Relaxed structures: P-3m1 TiTe2(0001) on P-3m1 MgAl2C2(0001)

7 cells of TiTe2(0001) on 9 of MgAl2C2(0001), with [1-540] along [11-20]; the film is strained by +0.9% and +0.9% in the plane and −0.7% along its normal. The learned potential PET-MAD placed the film on the substrate, for up to three pairs of terminations. DFT then relaxed up to 6 Å on each side of the interface, with the rest of the substrate held and the rest of the film rigid, and the same atoms of each slab alone.

The interface (72 Al, 72 C, 36 Mg, 28 Te and 14 Ti atoms), relaxed in r2SCAN+rVV10:
222
Lattice="10.0986 0 0 -5.0493 8.7457 0 0 0 48" pbc="T T F"
Al 1.682 0.975 6.963
Al 5.049 0.975 6.963
Al 8.415 0.975 6.963
Al -0.001 3.891 6.963
Al 3.365 3.891 6.963
Al 6.732 3.891 6.963
Al -1.684 6.806 6.963
Al 1.682 6.806 6.963
Al 5.049 6.806 6.963
C 0 1.946 7.394
C 3.366 1.946 7.394
C 6.732 1.946 7.394
C -1.683 4.861 7.394
C 1.683 4.861 7.394
C 5.049 4.861 7.394
C -3.367 7.776 7.394
C 0 7.776 7.394
C 3.366 7.776 7.394
Mg 0.001 0.004 8.98
Mg 3.367 0.004 8.98
Mg 6.733 0.004 8.98
Mg -1.682 2.919 8.98
Mg 1.684 2.919 8.98
Mg 5.05 2.919 8.98
Mg -3.365 5.834 8.98
Mg 0.001 5.834 8.98
Mg 3.367 5.834 8.98
C 1.684 0.973 10.536
C 5.05 0.973 10.536
C 8.416 0.973 10.536
C 0.001 3.888 10.536
C 3.367 3.888 10.536
C 6.733 3.888 10.536
C -1.682 6.803 10.536
C 1.684 6.803 10.536
C 5.05 6.803 10.536
Al -0.001 1.945 10.997
Al 3.366 1.945 10.997
Al 6.732 1.945 10.997
Al -1.684 4.86 10.997
Al 1.682 4.86 10.997
Al 5.049 4.86 10.997
Al -3.367 7.775 10.997
Al -0.001 7.775 10.997
Al 3.366 7.775 10.997
Al 1.683 0.972 12.729
Al 5.049 0.972 12.729
Al 8.415 0.972 12.729
Al 0 3.887 12.729
Al 3.366 3.887 12.729
Al 6.732 3.887 12.729
Al -1.683 6.802 12.729
Al 1.683 6.802 12.729
Al 5.049 6.802 12.729
C 0 1.944 13.193
C 3.366 1.944 13.193
C 6.732 1.944 13.193
C -1.683 4.859 13.193
C 1.683 4.859 13.193
C 5.049 4.859 13.193
C -3.366 7.774 13.193
C 0 7.774 13.193
C 3.366 7.774 13.193
Mg 0 0 14.746
Mg 3.366 0 14.746
Mg 6.732 0 14.746
Mg -1.683 2.915 14.746
Mg 1.683 2.915 14.746
Mg 5.049 2.915 14.746
Mg -3.366 5.83 14.746
Mg 0 5.83 14.746
Mg 3.366 5.83 14.746
C 1.683 0.972 16.3
C 5.049 0.972 16.3
C 8.415 0.972 16.3
C 0 3.887 16.3
C 3.366 3.887 16.3
C 6.732 3.887 16.3
C -1.683 6.802 16.3
C 1.683 6.802 16.3
C 5.049 6.802 16.3
Al 0 1.944 16.765
Al 3.366 1.944 16.765
Al 6.732 1.944 16.765
Al -1.683 4.859 16.765
Al 1.683 4.859 16.765
Al 5.049 4.859 16.765
Al -3.366 7.774 16.765
Al 0 7.774 16.765
Al 3.366 7.774 16.765
Al 1.683 0.972 18.489
Al 5.049 0.972 18.489
Al 8.415 0.972 18.489
Al 0 3.887 18.489
Al 3.366 3.887 18.489
Al 6.732 3.887 18.489
Al -1.683 6.802 18.489
Al 1.683 6.802 18.489
Al 5.049 6.802 18.489
C 0 1.944 18.953
C 3.366 1.944 18.953
C 6.732 1.944 18.953
C -1.683 4.859 18.953
C 1.683 4.859 18.953
C 5.049 4.859 18.953
C -3.366 7.774 18.953
C 0 7.774 18.953
C 3.366 7.774 18.953
Mg 0 0 20.507
Mg 3.366 0 20.507
Mg 6.732 0 20.507
Mg -1.683 2.915 20.507
Mg 1.683 2.915 20.507
Mg 5.049 2.915 20.507
Mg -3.366 5.83 20.507
Mg 0 5.83 20.507
Mg 3.366 5.83 20.507
C 1.683 0.972 22.06
C 5.049 0.972 22.06
C 8.415 0.972 22.06
C 0 3.887 22.06
C 3.366 3.887 22.06
C 6.732 3.887 22.06
C -1.683 6.802 22.06
C 1.683 6.802 22.06
C 5.049 6.802 22.06
Al 0 1.944 22.525
Al 3.366 1.944 22.525
Al 6.732 1.944 22.525
Al -1.683 4.859 22.525
Al 1.683 4.859 22.525
Al 5.049 4.859 22.525
Al -3.366 7.774 22.525
Al 0 7.774 22.525
Al 3.366 7.774 22.525
Al 1.686 0.968 24.26
Al 5.051 0.972 24.265
Al 8.414 0.976 24.266
Al -0.003 3.885 24.272
Al 3.368 3.887 24.271
Al 6.729 3.886 24.266
Al -1.69 6.802 24.261
Al 1.681 6.806 24.272
Al 5.05 6.809 24.261
C 0.003 1.942 24.702
C 3.367 1.941 24.702
C 6.732 1.944 24.71
C -1.688 4.859 24.703
C 1.682 4.859 24.697
C 5.049 4.864 24.703
C -3.367 7.775 24.697
C -0.005 7.773 24.703
C 3.367 7.778 24.702
Mg 0.002 0.031 26.294
Mg 6.748 0.02 26.326
Mg 1.696 2.886 26.287
Mg 5.057 2.895 26.329
Mg 8.394 2.92 26.328
Mg -0.03 5.835 26.288
Mg 6.706 5.813 26.297
Mg 3.388 5.851 26.288
Mg -1.655 8.732 26.295
C 1.661 0.971 27.805
C 5.063 0.956 27.838
C 8.429 0.985 27.838
C 3.35 3.844 27.799
C -0.023 3.924 27.799
C 6.717 3.886 27.839
C -1.665 6.825 27.805
C 1.732 6.803 27.8
C 5.067 6.778 27.804
Al 1.691 4.853 28.241
Al 3.362 1.896 28.328
Al 0.008 1.971 28.328
Al 5.03 4.839 28.333
Al -1.707 4.888 28.327
Al -3.358 7.771 28.268
Al 0.037 7.756 28.327
Al 3.419 7.781 28.323
Al 6.742 1.94 28.387
Te 3.155 0.733 31.237
Te 6.768 1.942 31.245
Te 0.274 3.12 31.221
Te 3.948 4.48 31.22
Te -2.576 5.681 31.237
Te 0.938 6.979 31.219
Te 4.58 8.17 31.237
Ti 0.987 1.097 32.946
Ti 4.607 2.384 32.93
Ti -1.862 3.602 32.929
Ti 1.725 4.864 32.862
Ti 5.355 6.112 32.944
Ti -1.169 7.382 32.942
Ti 2.428 8.594 32.928
Te 5.33 0.305 34.599
Te 8.927 1.52 34.602
Te 2.441 2.804 34.566
Te 6.078 4.03 34.598
Te -0.412 5.282 34.564
Te 3.161 6.511 34.567
Te -3.318 7.782 34.612
Te 3.18 0.696 37.81
Te 6.787 1.946 37.81
Te 0.295 3.195 37.81
Te 3.902 4.445 37.81
Te -2.59 5.694 37.81
Te 1.016 6.943 37.81
Te 4.623 8.193 37.81
Ti 1.016 1.101 39.502
Ti 4.623 2.351 39.502
Ti -1.869 3.6 39.502
Ti 1.738 4.85 39.502
Ti 5.344 6.099 39.502
Ti -1.148 7.348 39.502
Ti 2.459 8.598 39.502
Te 5.345 0.28 41.199
Te 8.952 1.529 41.199
Te 2.46 2.779 41.199
Te 6.067 4.028 41.199
Te -0.425 5.277 41.199
Te 3.181 6.527 41.199
Te -3.311 7.776 41.199

The strained slab of P-3m1 TiTe2(0001) alone (28 Te and 14 Ti atoms), relaxed in r2SCAN+rVV10:
42
Lattice="10.0986 0 0 -5.0493 8.7457 0 0 0 23.04" pbc="T T F"
Te 3.167 0.691 6.536
Te 6.773 1.942 6.537
Te 0.281 3.192 6.537
Te 3.887 4.44 6.537
Te -2.606 5.691 6.536
Te 1.003 6.94 6.538
Te 4.611 8.189 6.536
Ti 1.007 1.115 8.228
Ti 4.616 2.363 8.228
Ti -1.878 3.616 8.228
Ti 1.73 4.862 8.23
Ti 5.337 6.112 8.228
Ti -1.154 7.364 8.228
Ti 2.453 8.61 8.228
Te 5.337 0.281 9.9
Te 8.945 1.534 9.9
Te 2.452 2.782 9.9
Te 6.056 4.031 9.9
Te -0.434 5.281 9.901
Te 3.172 6.53 9.901
Te -3.32 7.779 9.899
Te 3.174 0.702 13.084
Te 6.781 1.951 13.084
Te 0.289 3.201 13.084
Te 3.895 4.45 13.084
Te -2.596 5.699 13.084
Te 1.01 6.949 13.084
Te 4.617 8.198 13.084
Ti 1.01 1.107 14.776
Ti 4.617 2.356 14.776
Ti -1.876 3.606 14.776
Ti 1.731 4.855 14.776
Ti 5.338 6.104 14.776
Ti -1.154 7.354 14.776
Ti 2.453 8.603 14.776
Te 5.339 0.285 16.473
Te 8.946 1.535 16.473
Te 2.454 2.784 16.473
Te 6.06 4.033 16.473
Te -0.432 5.283 16.473
Te 3.175 6.532 16.473
Te -3.317 7.782 16.473
